Relaxed crystal structures

Fe4AlB6 (Cmmm), relaxed in r2SCAN:
{"group": "Cmmm", "cell": {"a": 2.944, "b": 21.208, "c": 2.965}, "sites": [["Al", "2a", 0, 0, 0], ["Fe", "4j", 0, 0.4246, 0.5], ["Fe", "4j", 0, 0.1867, 0.5], ["B", "4i", 0, 0.1043, 0], ["B", "4i", 0, 0.3521, 0], ["B", "4i", 0, 0.2704, 0]]}

W9FeAl (R3m), relaxed in r2SCAN:
{"group": "R3m", "cell": {"a": 4.437, "c": 29.93}, "sites": [["Al", "3a", 0, 0, 0], ["W", "3a", 0, 0, 0.0896], ["W", "3a", 0, 0, 0.1805], ["W", "3a", 0, 0, 0.275], ["Fe", "3a", 0, 0, 0.364], ["W", "3a", 0, 0, 0.4527], ["W", "3a", 0, 0, 0.5456], ["W", "3a", 0, 0, 0.6353], ["W", "3a", 0, 0, 0.7251], ["W", "3a", 0, 0, 0.8169], ["W", "3a", 0, 0, 0.9082]]}

W9FeAl (Cmmm), relaxed in r2SCAN:
{"group": "Cmmm", "cell": {"a": 4.427, "b": 48.403, "c": 3.173}, "sites": [["W", "2a", 0, 0, 0], ["W", "2c", 0.5, 0, 0.5], ["W", "4i", 0, 0.4535, 0], ["W", "4j", 0, 0.0466, 0.5], ["W", "4i", 0, 0.093, 0], ["W", "4j", 0, 0.4068, 0.5], ["W", "4i", 0, 0.3606, 0], ["W", "4j", 0, 0.1397, 0.5], ["W", "4i", 0, 0.1853, 0], ["W", "4j", 0, 0.3135, 0.5], ["Fe", "4i", 0, 0.2711, 0], ["Al", "4j", 0, 0.23, 0.5]]}

W9FeAl (P4/nmm), relaxed in r2SCAN:
{"group": "P4/nmm", "origin": 2, "cell": {"a": 3.157, "c": 33.964}, "sites": [["Al", "2c", 0.25, 0.25, 0.0229], ["Fe", "2c", 0.25, 0.25, 0.9392], ["W", "2c", 0.25, 0.25, 0.1032], ["W", "2c", 0.25, 0.25, 0.8508], ["W", "2c", 0.25, 0.25, 0.1957], ["W", "2c", 0.25, 0.25, 0.7573], ["W", "2c", 0.25, 0.25, 0.2892], ["W", "2c", 0.25, 0.25, 0.6636], ["W", "2c", 0.25, 0.25, 0.3828], ["W", "2c", 0.25, 0.25, 0.5701], ["W", "2c", 0.25, 0.25, 0.4764]]}

Fe10Al (I4/mmm), relaxed in r2SCAN:
{"group": "I4/mmm", "cell": {"a": 2.936, "c": 30.388}, "sites": [["Al", "2a", 0, 0, 0], ["Fe", "4e", 0, 0, 0.4523], ["Fe", "4e", 0, 0, 0.0901], ["Fe", "4e", 0, 0, 0.3637], ["Fe", "4e", 0, 0, 0.1816], ["Fe", "4e", 0, 0, 0.2729]]}

W8Fe2Al (I4/mmm), relaxed in r2SCAN:
{"group": "I4/mmm", "cell": {"a": 3.146, "c": 33.494}, "sites": [["Al", "2a", 0, 0, 0], ["Fe", "4e", 0, 0, 0.4582], ["W", "4e", 0, 0, 0.0842], ["W", "4e", 0, 0, 0.3686], ["W", "4e", 0, 0, 0.1784], ["W", "4e", 0, 0, 0.2735]]}

W8Fe2Al (P4/nmm), relaxed in r2SCAN:
{"group": "P4/nmm", "origin": 2, "cell": {"a": 3.151, "c": 33.256}, "sites": [["Fe", "2c", 0.25, 0.25, 0.0182], ["Al", "2c", 0.25, 0.25, 0.9411], ["Fe", "2c", 0.25, 0.25, 0.0998], ["W", "2c", 0.25, 0.25, 0.8579], ["W", "2c", 0.25, 0.25, 0.1894], ["W", "2c", 0.25, 0.25, 0.7632], ["W", "2c", 0.25, 0.25, 0.285], ["W", "2c", 0.25, 0.25, 0.6675], ["W", "2c", 0.25, 0.25, 0.3806], ["W", "2c", 0.25, 0.25, 0.5718], ["W", "2c", 0.25, 0.25, 0.4762]]}

W8Fe2Al (Cmmm), relaxed in r2SCAN:
{"group": "Cmmm", "cell": {"a": 4.394, "b": 47.792, "c": 3.174}, "sites": [["Fe", "2a", 0, 0, 0], ["Fe", "2c", 0.5, 0, 0.5], ["Fe", "4i", 0, 0.4594, 0], ["Al", "4j", 0, 0.04, 0.5], ["W", "4i", 0, 0.0855, 0], ["W", "4j", 0, 0.4159, 0.5], ["W", "4i", 0, 0.368, 0], ["W", "4j", 0, 0.1317, 0.5], ["W", "4i", 0, 0.1792, 0], ["W", "4j", 0, 0.321, 0.5], ["W", "4i", 0, 0.2737, 0], ["W", "4j", 0, 0.2263, 0.5]]}
